Relaxed surfaces of Ca3Ge2Li4N6 (C2/m)

Miller indices refer to the conventional cell with roughly a = 6.0 Å, b = 10.1 Å, c = 5.7 Å, beta = 91.5°. A slab's termination, or an adsorbate's site, needn't be the most stable one. Unless it was free, the lattice is the bulk crystal's, which may come from another functional.

A (20-1) slab (12 Ca, 8 Ge, 16 Li and 24 N atoms), relaxed in r2SCAN+rVV10:
60
Lattice="8.1965 0 0 1.8942 7.9746 0 0 0 24.6217" pbc="T T F"
Li 3.38 0.298 7.59
Li 1.071 3.219 7.59
Ge 7.262 5.739 7.938
N 7.465 3.923 8.086
N 5.542 6.357 8.086
Ca 7.031 1.348 8.242
Ca 5.05 3.991 8.196
Ca 2.936 6.529 8.242
N 1.481 1.171 8.347
N 8.64 6.828 8.429
N 4.608 1.655 8.606
N 2.675 4.101 8.606
Ge 2.909 2.299 9.025
Li 9.031 4.775 9.235
Li 6.732 7.683 9.235
Ge 1.081 0.854 10.227
Li 7.308 3.487 10.161
Li 5.081 6.305 10.161
N 7.571 1.499 10.643
N 3.208 7.019 10.643
N 2.502 1.977 10.927
Ca 5.119 1.761 10.985
N 5.448 4.306 11.028
Ca 2.896 4.573 10.985
Ca 9.016 7.125 10.956
N 8.57 4.771 11.269
N 6.623 7.235 11.269
Ge 6.871 5.43 11.68
Li 8.845 2.777 11.773
Li 4.746 7.964 11.773
Li 7.193 1.471 12.849
Li 3.094 6.658 12.849
Ge 5.069 4.006 12.942
N 5.317 2.2 13.353
N 3.369 4.664 13.353
Ca 9.043 4.863 13.637
N 6.491 5.13 13.593
Ca 6.821 7.675 13.637
Ca 2.924 2.311 13.666
N 9.438 7.459 13.694
N 8.731 2.416 13.978
N 4.369 7.936 13.978
Ge 0.768 0.607 14.395
Li 6.858 3.131 14.461
Li 4.631 5.949 14.461
Li 5.207 1.753 15.386
Li 2.909 4.661 15.386
Ge 9.03 7.136 15.597
N 9.264 5.335 16.015
N 7.331 7.781 16.015
N 3.299 2.608 16.193
N 0.367 0.29 16.274
Ca 3.014 0.114 16.38
Ca 0.807 2.906 16.38
Ca 6.889 5.445 16.425
N 6.397 3.079 16.536
N 4.474 5.513 16.536
Ge 4.677 3.696 16.684
Li 6.666 1.164 17.031
Li 2.672 6.216 17.031

A (001) slab (6 Ca, 4 Ge, 8 Li and 12 N atoms), relaxed in r2SCAN+rVV10:
30
Lattice="5.8946 0 0 -2.8689 5.1493 0 0 0 25.0791" pbc="T T F"
Li 3.541 2.628 7.396
Li 0.572 4.372 7.396
Ge 0.505 0.859 7.723
N 2.304 0.861 8.117
N -0.369 2.432 8.117
N 2.627 4.471 8.125
Ca 1.588 2.703 9.55
Ca 4.322 0.95 9.704
Ca -1.274 4.238 9.704
N 3.397 2.702 11.151
N 0.707 4.282 11.151
N 0.409 0.696 11.374
Li 2.545 0.847 11.838
Li -0.499 2.636 11.838
Ge 2.465 4.195 11.789
Li 3.494 2.46 13.241
Li 0.449 4.249 13.241
Ge 0.529 0.901 13.29
N 2.586 4.4 13.705
N 2.287 0.814 13.928
N -0.402 2.394 13.928
Ca 4.268 0.858 15.375
Ca -1.328 4.146 15.375
Ca 1.406 2.393 15.529
N 0.367 0.625 16.954
N 3.364 2.664 16.963
N 0.69 4.235 16.963
Ge 2.49 4.237 17.356
Li 2.422 0.724 17.683
Li -0.546 2.469 17.683
